Relaxed structures from a DFT study of an O vacancy near the interface of amorphous HfO2 on amorphous InGaZn4O7

They can include metastable forms and reference structures, such as a clean host or a free molecule. Learned potentials proposed many of the starting structures, and made any amorphous part.

A periodic cell (Ga11Hf40In11O156Zn44, charge +1, net moment 1 μB), relaxed in r2SCAN:
262
Lattice="11 0 0 0 11 0 0 0 26.5684" pbc="T T T"
O 4.339 8.628 0.166
O 10.893 7.114 0.538
O 2.903 6.503 0.694
In 1.402 2.517 0.847
O 9.689 9.491 0.846
O 6.71 8.959 0.939
Zn 7.288 7.108 1.119
Zn 0.139 10.766 1.064
O 6.117 5.528 1.317
O 5.178 0.014 1.484
Zn 5.914 1.821 1.456
O 1.297 4.476 1.484
Zn 2.83 8.37 1.502
O 1.823 9.955 1.574
In 7.965 10.479 1.599
O 10.832 1.554 2.008
Zn 4.39 6.04 1.992
Zn 3.329 0.082 2.067
Zn 10.14 7.939 2.174
O 7.779 1.423 2.309
O 2.597 1.849 2.444
O 8.909 4.107 2.644
Zn 6.952 4.388 2.647
Zn 5.497 9.171 2.577
O 8.41 7.238 2.74
Ga 9.281 2.336 2.769
O 5.495 3.153 2.793
O 4.21 7.792 2.93
Zn 1.466 5.199 3.219
O 3.462 5.407 3.631
O 0.141 6.563 3.57
O 7.076 9.951 3.577
Zn 0.954 1.814 3.718
In 3.659 3.201 3.712
O 10.282 9.197 3.89
O 4.087 10.528 3.869
In 9.037 5.727 4.066
Zn 5.845 0.331 4.321
O 1.652 3.53 4.38
O 9.957 1.826 4.495
O 7.095 4.845 4.61
Zn 8.231 8.765 4.58
Ga 3.643 7.029 4.666
Ga 0.439 7.98 4.708
O 2.245 8.384 4.778
Zn 10.153 10.916 4.788
O 1.334 0.35 5.144
O 4.82 2.009 5.09
Ga 2.817 10.123 5.074
Zn 6.178 3.328 5.194
O 8.215 7.162 5.639
O 10.06 4.938 5.756
O 5.061 7.435 5.804
Zn 1.047 4.647 5.889
Zn 9.578 3.066 6.034
Zn 6.504 6.105 6.058
O 2.438 5.993 6.217
O 8.981 10.225 6.179
O 6.229 10.956 6.248
O 0.072 7.763 6.477
O 7.867 2.329 6.645
Zn 5.528 9.139 6.585
Ga 1.131 1.339 6.735
O 3.647 10.063 6.744
Zn 4.554 1.059 6.754
O 5.329 4.484 6.806
O 0.436 3.006 6.916
Ga 7.862 0.446 7.003
In 9.454 6.464 7.24
Zn 3.729 5.245 7.531
Zn 1.868 7.404 7.467
Zn 10.434 9.396 7.453
O 10.95 0.303 7.707
O 2.713 1.295 7.683
O 7.678 5.388 7.939
In 6.654 3.406 8.049
O 5.251 1.849 8.429
O 1.512 9.027 8.447
O 6.333 9.202 8.405
Ga 2.723 10.466 8.412
O 10.8 5.504 8.642
O 9.49 8.121 8.642
Zn 0.655 3.765 8.737
O 3.507 6.856 8.772
O 7.926 0.396 8.905
O 2.617 4.229 8.984
Zn 3.475 2.486 9.141
Zn 4.829 8.211 9.162
Zn 5.83 0.12 9.292
Ga 0.055 0.74 9.497
In 8.091 9.226 9.618
O 4.117 10.084 9.602
O 10.705 2.47 9.845
In 7.262 5.672 9.941
O 1.778 0.203 9.974
O 6.936 3.557 10.216
Ga 10.516 6.137 10.313
O 6.093 7.281 10.378
O 10.218 10.33 10.405
Zn 7.896 1.704 10.463
In 2.748 5.846 10.48
In 0.985 9.161 10.519
O 1.002 7.105 10.802
O 3.713 2.071 11.029
O 8.823 6.59 10.966
O 6.21 0.841 11.155
Zn 5.553 2.696 11.538
In 3.602 10.968 11.515
Zn 10.639 2.815 11.749
O 10.66 4.78 11.687
O 7.894 9.473 11.674
O 8.988 1.693 12.131
O 2.296 4.604 12.131
O 3.86 6.712 12.121
Ga 5.456 7.64 12.051
Zn 9.373 10.734 12.11
Zn 2.484 2.688 12.331
O 4.851 9.345 12.267
O 1.955 9.792 12.29
Zn 9.032 5.424 12.513
Zn 6.337 10.665 12.775
O 0.826 1.872 12.995
Zn 8.177 8.113 13.018
O 5.223 3.852 13.117
Zn 3.025 8.318 13.068
Zn 0.873 5.529 13.161
Zn 3.698 5.116 13.441
O 6.508 6.989 13.409
O 4.084 0.613 13.518
O 8.265 4.175 13.685
O 10.113 9.962 13.736
Ga 8.318 2.321 13.81
O 1.519 7.245 13.8
Zn 1.009 10.876 13.803
O 6.646 1.593 13.893
O 9.431 6.843 13.906
Zn 6.474 5.003 14.012
O 2.955 2.97 14.333
Zn 10.901 8.201 14.286
O 7.157 9.548 14.252
Hf 4.859 2.182 14.67
O 10.949 4.442 14.663
O 4.272 8.285 14.898
Hf 1.094 2.747 14.973
Zn 3.936 10.273 14.999
O 2.001 9.652 15.124
O 9.334 1.578 15.169
O 3.14 5.661 15.208
Hf 8.704 10.372 15.348
Hf 9.286 5.359 15.48
Hf 6.375 7.852 15.524
O 0.994 0.922 15.611
O 7.246 5.927 15.597
Hf 2.422 7.536 15.803
O 5.149 3.818 15.981
O 4.686 0.803 16.168
O 0.443 7.579 16.153
O 8.341 8.406 16.155
O 8.24 3.844 16.305
O 10.296 9.921 16.444
O 7.53 0.482 16.546
O 1.774 3.4 16.795
Hf 3.383 4.643 16.936
O 5.471 6.672 17.038
O 5.761 9.213 16.951
Hf 1.267 10.423 17.012
Hf 8.703 2.107 17.246
O 9.63 6.068 17.313
Hf 6.564 4.776 17.396
O 2.763 8.982 17.401
Hf 9.961 8.099 17.45
O 2.934 6.481 17.645
Hf 5.837 0.161 17.722
O 1.952 0.867 18.154
O 10.154 1.005 18.226
O 10.162 3.542 18.161
Hf 4.458 8.053 18.157
O 7.186 2.903 18.333
O 4.773 4.366 18.457
Hf 0.857 2.432 18.572
O 0.175 9.441 18.654
O 7.543 5.837 18.867
O 8.633 8.707 18.922
O 7.48 0.366 19.013
O 4.781 9.947 19.016
O 5.06 1.557 19.243
O 2.204 3.944 19.27
Hf 9.43 5.144 19.288
O 0.3 6.87 19.403
Hf 9.319 10.634 19.595
O 5.516 7.458 19.821
Hf 4.117 3.303 20.076
Hf 7.137 2.021 20.346
Hf 1.641 5.633 20.336
Hf 7.558 7.702 20.296
O 8.544 3.668 20.443
Hf 1.019 8.758 20.352
O 0.54 2.046 20.545
O 2.338 10.32 20.543
Hf 4.288 0.02 20.581
O 2.689 7.515 20.58
O 8.938 1.157 20.848
O 10.819 4.699 20.839
O 8.915 6.465 20.979
O 3.24 1.726 21.144
O 5.813 3.452 21.121
O 10.829 10.348 21.067
O 3.505 5.019 21.254
O 8.276 9.536 21.29
O 6.095 0.549 21.457
Hf 9.925 2.766 21.64
Hf 4.599 7.374 21.674
Hf 1.515 0.733 21.837
O 4.627 9.461 21.895
O 10.93 7.99 22.058
O 6.621 7.994 22.156
O 1.328 5.924 22.4
Hf 10.072 5.958 22.601
O 7.792 2.527 22.678
O 5.67 5.884 22.657
Hf 6.508 10.046 22.723
Hf 9.812 9.829 22.833
O 10.79 1.177 22.958
O 1.671 3.281 22.972
Hf 6.487 4.066 22.996
O 1.619 9.731 23
Hf 2.929 4.669 23.216
O 10.221 3.972 23.274
O 3.494 7.288 23.377
O 8.171 5.466 23.46
Hf 1.476 7.736 23.492
O 8.222 10.844 23.579
O 4.584 3.471 23.674
O 8.822 8.163 23.72
O 2.342 1.008 23.768
Hf 7.017 7.08 24.096
O 5.675 0.598 24.263
Hf 0.496 2.478 24.503
O 10.903 6.711 24.503
O 6.004 8.89 24.511
Hf 7.718 1.475 24.675
O 10.734 9.633 24.7
Hf 4.022 1.878 24.904
O 2.418 5.678 24.911
O 7.133 3.553 25
Zn 9.081 4.095 24.98
Hf 1.799 10.445 24.983
O 9.502 2.074 25.122
O 5.524 6.113 25.262
O 2.095 8.431 25.304
Hf 3.846 7.181 25.506
O 2.35 2.914 25.588
Hf 9.787 8.095 25.659
O 3.605 0.025 25.792
O 10.936 4.086 25.797
O 8.109 7.023 25.901
O 0.774 0.867 26.04
Hf 5.525 10.18 26.097
O 7.281 0.352 26.314
Zn 5.848 4.404 26.26
O 5.043 2.622 26.45
Hf 1.048 5.64 26.44

A periodic cell (Ga11Hf40In11O156Zn44, charge +2), relaxed in r2SCAN:
262
Lattice="11 0 0 0 11 0 0 0 26.5684" pbc="T T T"
O 4.339 8.638 0.178
O 10.897 7.119 0.541
O 2.905 6.513 0.697
In 1.39 2.522 0.841
O 6.714 8.966 0.942
O 9.69 9.495 0.852
Zn 7.287 7.117 1.117
Zn 0.148 10.762 1.06
O 6.118 5.533 1.323
O 5.182 0.023 1.49
Zn 5.915 1.833 1.463
O 1.307 4.48 1.482
Zn 2.821 8.374 1.496
O 1.813 9.952 1.628
In 7.966 10.492 1.591
O 10.83 1.553 2.012
Zn 4.388 6.051 1.988
Zn 3.331 0.082 2.061
Zn 10.145 7.944 2.167
O 7.775 1.43 2.32
O 2.593 1.848 2.437
O 8.918 4.107 2.649
Zn 6.966 4.398 2.633
Zn 5.491 9.183 2.563
Ga 9.284 2.333 2.772
O 5.514 3.153 2.84
O 8.41 7.247 2.76
O 4.216 7.797 2.939
Zn 1.472 5.203 3.212
O 3.467 5.409 3.638
O 0.143 6.559 3.576
O 7.08 9.953 3.579
Zn 0.954 1.799 3.713
In 3.642 3.196 3.696
O 10.279 9.191 3.895
O 4.093 10.533 3.874
In 9.053 5.717 4.066
Zn 5.848 0.317 4.337
O 1.645 3.525 4.373
O 9.955 1.817 4.501
Zn 8.221 8.705 4.505
O 7.104 4.843 4.616
Ga 3.654 7.038 4.662
Ga 0.444 7.981 4.706
O 2.25 8.382 4.796
Zn 10.127 10.906 4.785
O 1.341 0.348 5.148
O 4.802 2.008 5.104
Zn 6.127 3.348 5.12
Ga 2.822 10.124 5.072
O 8.215 7.152 5.643
O 10.067 4.933 5.76
O 5.061 7.438 5.822
Zn 1.054 4.644 5.881
Zn 9.591 3.06 6.036
Zn 6.503 6.106 6.044
O 2.435 5.989 6.224
O 8.993 10.227 6.205
O 6.235 10.954 6.272
O 0.075 7.758 6.475
Zn 5.539 9.137 6.611
Ga 1.137 1.337 6.732
O 7.903 2.32 6.678
O 3.652 10.063 6.746
Zn 4.553 1.053 6.761
O 5.323 4.499 6.812
O 0.451 3.006 6.918
Ga 7.876 0.446 7.009
In 9.464 6.461 7.232
Zn 10.446 9.395 7.444
Zn 3.721 5.253 7.535
Zn 1.872 7.411 7.46
O 10.964 0.304 7.715
O 2.716 1.295 7.691
O 7.692 5.356 7.931
In 6.651 3.395 8.011
O 5.258 1.854 8.431
O 1.508 9.028 8.445
O 6.35 9.17 8.443
Ga 2.721 10.463 8.408
O 10.785 5.488 8.643
O 9.502 8.112 8.64
Zn 0.665 3.763 8.736
O 3.488 6.862 8.779
O 7.92 0.404 8.915
O 2.627 4.229 8.995
Zn 3.473 2.477 9.147
Zn 4.831 8.2 9.184
Zn 5.832 0.115 9.303
Ga 0.064 0.742 9.502
In 8.139 9.261 9.61
O 4.122 10.086 9.587
O 10.713 2.472 9.847
In 7.299 5.651 9.919
O 1.782 0.196 9.979
O 6.929 3.564 10.18
Ga 10.517 6.128 10.312
O 5.995 7.116 10.374
O 10.215 10.332 10.402
Zn 7.888 1.706 10.475
In 2.747 5.85 10.491
In 0.985 9.159 10.52
O 0.995 7.106 10.792
O 3.715 2.056 11.028
O 8.818 6.574 10.956
O 6.215 0.847 11.158
In 3.596 10.95 11.51
Zn 5.552 2.677 11.568
O 10.657 4.781 11.683
O 7.891 9.457 11.654
Zn 10.639 2.818 11.752
O 8.985 1.699 12.124
O 2.285 4.592 12.122
O 3.831 6.699 12.143
Ga 5.444 7.595 12.051
Zn 9.35 10.734 12.111
O 4.857 9.308 12.203
Zn 2.475 2.678 12.316
O 1.953 9.785 12.289
Zn 9.048 5.445 12.531
Zn 6.269 10.68 12.811
O 0.821 1.86 12.982
Zn 8.161 8.133 13.035
O 5.218 3.864 13.101
Zn 3.027 8.32 13.083
Zn 0.875 5.523 13.172
O 6.512 6.977 13.404
O 4.173 0.561 13.501
Zn 3.682 5.102 13.451
O 8.258 4.182 13.669
O 10.102 9.96 13.726
Ga 8.326 2.332 13.816
O 1.509 7.243 13.798
Zn 0.992 10.867 13.806
O 6.649 1.624 13.889
O 9.423 6.854 13.908
Zn 6.467 4.993 14.03
O 7.147 9.558 14.24
O 2.959 2.926 14.305
Zn 10.896 8.202 14.292
Hf 4.864 2.185 14.683
O 10.943 4.434 14.651
O 4.266 8.276 14.877
Hf 1.093 2.739 14.968
Zn 3.934 10.267 15.023
O 2 9.649 15.116
O 9.342 1.576 15.162
O 3.117 5.643 15.213
Hf 8.698 10.377 15.347
Hf 9.284 5.358 15.484
Hf 6.367 7.851 15.527
O 0.991 0.916 15.601
O 7.246 5.928 15.601
Hf 2.416 7.53 15.805
O 5.145 3.823 15.971
O 8.329 8.413 16.15
O 4.676 0.807 16.17
O 0.441 7.581 16.154
O 8.239 3.839 16.293
O 10.292 9.921 16.436
O 7.522 0.492 16.535
O 1.775 3.392 16.78
O 5.746 9.22 16.938
Hf 3.375 4.644 16.955
O 5.464 6.678 17.035
Hf 1.265 10.422 17.012
Hf 8.701 2.108 17.25
O 9.628 6.072 17.31
Hf 6.566 4.779 17.403
Hf 9.954 8.104 17.449
O 2.766 8.985 17.392
O 2.928 6.485 17.649
Hf 5.836 0.166 17.725
O 1.951 0.869 18.146
O 10.158 1.006 18.22
O 10.162 3.545 18.158
Hf 4.456 8.056 18.162
O 7.19 2.915 18.334
O 4.779 4.366 18.455
Hf 0.856 2.433 18.569
O 0.173 9.443 18.649
O 7.545 5.841 18.863
O 8.629 8.714 18.919
O 7.487 0.38 19.001
O 4.79 9.948 19.017
O 5.064 1.56 19.24
O 2.212 3.955 19.247
Hf 9.432 5.147 19.29
O 0.298 6.873 19.403
Hf 9.321 10.638 19.594
O 5.52 7.461 19.822
Hf 4.119 3.305 20.078
Hf 7.14 2.026 20.348
Hf 1.643 5.638 20.333
Hf 7.56 7.709 20.3
O 8.546 3.673 20.444
Hf 1.02 8.761 20.35
O 0.545 2.051 20.541
O 2.34 10.324 20.536
Hf 4.289 0.023 20.58
O 2.693 7.519 20.572
O 8.941 1.161 20.847
O 10.823 4.701 20.839
O 8.915 6.467 20.98
O 3.241 1.731 21.14
O 5.814 3.456 21.121
O 10.831 10.352 21.064
O 3.504 5.018 21.251
O 8.278 9.54 21.288
O 6.098 0.552 21.455
Hf 9.929 2.77 21.639
Hf 4.601 7.381 21.675
Hf 1.518 0.736 21.833
O 4.626 9.466 21.895
O 10.93 7.996 22.06
O 6.622 8 22.161
O 1.33 5.932 22.399
Hf 10.075 5.961 22.6
O 7.793 2.529 22.679
O 5.669 5.889 22.662
Hf 6.503 10.052 22.727
Hf 9.812 9.834 22.831
O 10.795 1.181 22.956
O 1.674 3.29 22.972
Hf 6.488 4.071 22.996
O 1.622 9.737 22.994
Hf 2.932 4.677 23.216
O 10.225 3.975 23.276
O 3.494 7.297 23.377
O 8.173 5.469 23.464
Hf 1.476 7.742 23.493
O 8.221 10.845 23.581
O 4.586 3.477 23.681
O 8.823 8.167 23.723
O 2.35 1.016 23.765
Hf 7.019 7.083 24.098
O 5.672 0.602 24.27
Hf 0.497 2.487 24.498
O 10.907 6.714 24.508
O 5.994 8.891 24.517
Hf 7.722 1.481 24.671
O 10.738 9.637 24.698
Hf 4.021 1.888 24.913
O 2.425 5.688 24.914
O 7.13 3.554 25.001
Zn 9.081 4.101 24.98
Hf 1.8 10.455 24.973
O 9.505 2.079 25.122
O 5.527 6.123 25.271
O 2.1 8.443 25.305
Hf 3.851 7.195 25.504
O 2.347 2.92 25.588
Hf 9.79 8.098 25.655
O 3.601 0.034 25.803
O 10.936 4.089 25.803
O 8.112 7.028 25.907
O 0.776 0.867 26.044
Hf 5.523 10.19 26.094
O 7.276 0.364 26.318
Zn 5.844 4.412 26.253
Hf 1.05 5.645 26.435
O 5.035 2.636 26.471

A periodic cell (Ga11Hf40In11O156Zn44, charge +2), relaxed in r2SCAN:
262
Lattice="11 0 0 0 11 0 0 0 26.5684" pbc="T T T"
O 4.364 8.673 0.068
O 2.937 6.498 0.595
O 10.939 7.15 0.573
In 1.323 2.612 0.811
O 6.715 8.989 0.915
O 9.65 9.505 0.917
Zn 0.03 10.849 1
Zn 7.272 7.143 1.106
O 1.819 10.048 1.173
O 6.095 5.573 1.309
Zn 2.771 8.415 1.284
O 5.182 0.048 1.473
Zn 5.872 1.873 1.462
O 1.291 4.56 1.452
In 7.92 10.529 1.609
Zn 3.288 0.13 1.92
Zn 4.337 6.045 1.924
O 10.756 1.595 2.019
Zn 10.097 7.935 2.179
O 7.702 1.457 2.374
O 2.522 1.872 2.39
Zn 5.435 9.217 2.471
O 8.885 4.14 2.65
Zn 6.933 4.42 2.596
Ga 9.217 2.365 2.803
O 5.425 3.231 2.796
O 8.359 7.255 2.801
O 4.108 7.869 2.757
Zn 1.379 5.243 3.196
In 3.558 3.233 3.641
O 3.37 5.482 3.602
O 6.985 9.95 3.577
Zn 0.892 1.822 3.684
O 0.043 6.559 3.653
O 3.962 10.587 3.794
O 10.188 9.213 3.923
In 9.009 5.706 4.112
Zn 5.733 0.311 4.299
O 1.568 3.551 4.35
Ga 3.558 7.179 4.449
Zn 8.139 8.667 4.436
O 9.871 1.867 4.539
O 7.045 4.879 4.558
O 2.125 8.423 4.662
Ga 0.334 8 4.772
Zn 10.019 10.948 4.761
Ga 2.734 10.143 5.025
O 1.263 0.375 5.099
O 4.742 2.062 5.063
Zn 6.013 3.442 5.111
O 4.935 7.516 5.592
O 8.126 7.165 5.684
Zn 6.36 6.247 5.823
Zn 0.931 4.629 5.873
O 9.934 4.947 5.875
Zn 9.495 3.05 6.137
O 8.879 10.338 6.201
O 2.205 5.985 6.34
O 6.102 10.963 6.268
O 10.899 7.86 6.529
Zn 5.449 9.111 6.57
Zn 4.503 1.104 6.716
Ga 1.103 1.357 6.681
O 5.341 4.69 6.723
O 3.582 10.025 6.677
O 7.827 2.365 6.881
Ga 7.712 0.486 7.015
O 0.389 3.007 6.954
In 9.333 6.521 7.326
Zn 3.675 5.356 7.43
Zn 10.193 9.494 7.429
O 2.704 1.265 7.61
O 10.977 0.307 7.714
Zn 1.519 7.197 7.687
In 6.511 3.624 8.082
O 6.379 8.461 8.135
O 7.831 5.259 8.323
Ga 2.743 10.398 8.349
O 5.216 2.018 8.357
O 1.6 8.928 8.5
O 10.978 5.795 8.646
Zn 0.709 3.966 8.702
O 9.459 8.248 8.791
O 7.634 0.142 8.889
O 2.666 4.182 8.89
O 3.627 6.727 8.913
Zn 3.378 2.421 9.1
Zn 4.764 8.219 9.203
Zn 5.702 0.476 9.444
Ga 0.188 0.962 9.424
O 4.252 10.162 9.51
In 7.748 9.057 9.642
O 10.821 2.658 9.831
O 1.825 0.212 9.873
In 6.936 6.02 10.008
O 5.604 4.413 10.161
In 0.645 9.299 10.31
Ga 10.469 6.226 10.362
O 10.134 10.775 10.397
Zn 8.22 1.06 10.543
In 3.505 5.359 10.493
O 6.092 7.761 10.669
O 3.712 2.019 10.962
O 8.707 6.545 10.972
O 6.377 1.173 11.148
O 0.662 7.404 11.063
Zn 5.482 2.858 11.527
In 3.485 10.93 11.496
O 10.652 4.806 11.649
O 8.001 9.649 11.676
Zn 10.685 2.828 11.763
O 2.424 4.542 12.117
O 3.826 6.797 12.091
O 1.815 9.755 12.106
O 9.066 1.694 12.198
Zn 2.23 7.871 12.265
Zn 9.596 10.726 12.265
Zn 2.59 2.572 12.434
Ga 5.266 7.893 12.415
O 4.95 9.686 12.404
Zn 9.005 5.404 12.508
Zn 6.515 10.82 12.796
O 0.855 1.849 12.988
Zn 8.141 8.144 12.983
Zn 0.866 5.369 13.109
O 5.189 3.863 13.198
O 6.527 6.997 13.413
O 3.82 0.832 13.454
O 8.202 4.153 13.648
Zn 3.588 4.971 13.694
Ga 8.308 2.308 13.85
O 1.452 7.085 13.812
O 10.218 9.887 13.824
Zn 1.107 10.849 13.776
O 6.625 1.552 13.921
O 9.383 6.806 13.902
Zn 6.452 5.053 14.007
O 7.253 9.514 14.277
O 2.903 3.077 14.409
Zn 10.841 8.07 14.373
O 10.906 4.383 14.61
Hf 4.826 2.169 14.728
Zn 4.096 10.226 14.654
O 4.523 8.275 14.803
Hf 1.042 2.698 15.014
O 2.176 9.661 14.964
O 9.39 1.58 15.169
O 3.15 5.708 15.42
Hf 8.784 10.292 15.428
Hf 9.263 5.321 15.472
Hf 2.604 7.668 15.532
O 1.051 0.847 15.589
O 7.23 5.892 15.644
Hf 6.452 7.832 15.622
O 5.086 3.742 16.041
O 4.773 0.652 16.079
O 0.654 7.729 16.183
O 8.48 8.344 16.183
O 8.235 3.796 16.28
O 10.382 9.923 16.53
O 7.588 0.431 16.562
O 1.75 3.349 16.805
Hf 1.391 10.321 16.94
O 5.34 6.59 17.041
Hf 3.356 4.604 17.139
O 5.905 9.094 17.099
Hf 8.74 2.072 17.245
O 9.79 6.03 17.245
O 2.886 8.797 17.267
Hf 6.573 4.702 17.416
Hf 10.159 8.044 17.525
Hf 5.869 0.068 17.729
O 1.997 0.77 18.112
O 10.214 3.494 18.106
O 10.172 0.991 18.253
O 7.233 2.853 18.335
O 2.939 6.233 18.262
Hf 4.449 7.928 18.273
O 4.86 4.263 18.507
Hf 0.892 2.331 18.555
O 0.357 9.45 18.661
O 7.626 5.795 18.767
O 8.783 8.691 18.941
O 7.502 0.298 19.036
O 4.711 9.902 19.003
O 5.096 1.498 19.243
O 2.308 3.818 19.207
Hf 9.502 5.091 19.234
O 0.326 6.933 19.351
Hf 9.375 10.623 19.61
O 5.652 7.432 19.856
Hf 4.171 3.227 20.112
Hf 1.836 5.696 20.08
Hf 7.667 7.724 20.313
Hf 7.191 1.994 20.352
O 8.619 3.65 20.41
Hf 1.077 8.781 20.394
O 0.614 1.997 20.535
O 2.805 7.586 20.554
O 2.397 10.321 20.642
Hf 4.35 10.987 20.603
O 10.937 4.694 20.73
O 8.988 1.153 20.849
O 8.98 6.42 20.933
O 5.881 3.437 21.116
O 10.877 10.352 21.079
O 3.327 1.686 21.222
O 3.55 4.996 21.196
O 8.344 9.54 21.305
O 6.162 0.542 21.467
Hf 10.008 2.761 21.594
Hf 4.694 7.394 21.69
Hf 1.576 0.739 21.9
O 4.74 9.453 21.902
O 10.954 8 22.083
O 6.727 7.977 22.17
O 1.406 5.97 22.298
Hf 10.209 5.927 22.482
O 7.843 2.554 22.671
O 5.71 5.898 22.676
Hf 6.631 10.033 22.71
O 1.69 3.216 22.899
Hf 9.925 9.891 22.903
O 10.805 1.169 22.961
Hf 6.519 4.081 22.981
Hf 2.906 4.644 23.125
O 1.537 9.76 23.094
O 10.298 3.978 23.218
O 8.264 5.501 23.444
O 3.561 7.414 23.366
Hf 1.527 7.727 23.493
O 4.595 3.496 23.64
O 8.292 10.906 23.567
O 8.851 8.276 23.797
O 2.333 1.002 23.854
Hf 7.115 7.093 24.11
O 5.711 0.644 24.279
Hf 0.511 2.491 24.485
O 10.941 6.729 24.502
O 6.086 8.922 24.496
Hf 7.746 1.522 24.654
O 2.438 5.731 24.79
O 10.722 9.741 24.839
Hf 4.025 1.93 24.9
Zn 9.113 4.167 24.909
O 7.142 3.588 24.976
O 9.521 2.147 25.113
Hf 1.809 10.451 25.127
O 5.597 6.151 25.265
O 2.08 8.404 25.33
Hf 3.915 7.196 25.431
O 2.361 2.988 25.565
Hf 9.824 8.123 25.675
O 3.654 0.093 25.819
O 10.967 4.128 25.77
O 8.167 7.017 25.938
Hf 5.567 10.234 26.032
O 0.753 0.967 26.057
Zn 5.864 4.437 26.231
O 7.312 0.406 26.321
Hf 1.076 5.704 26.355
O 5.038 2.681 26.461
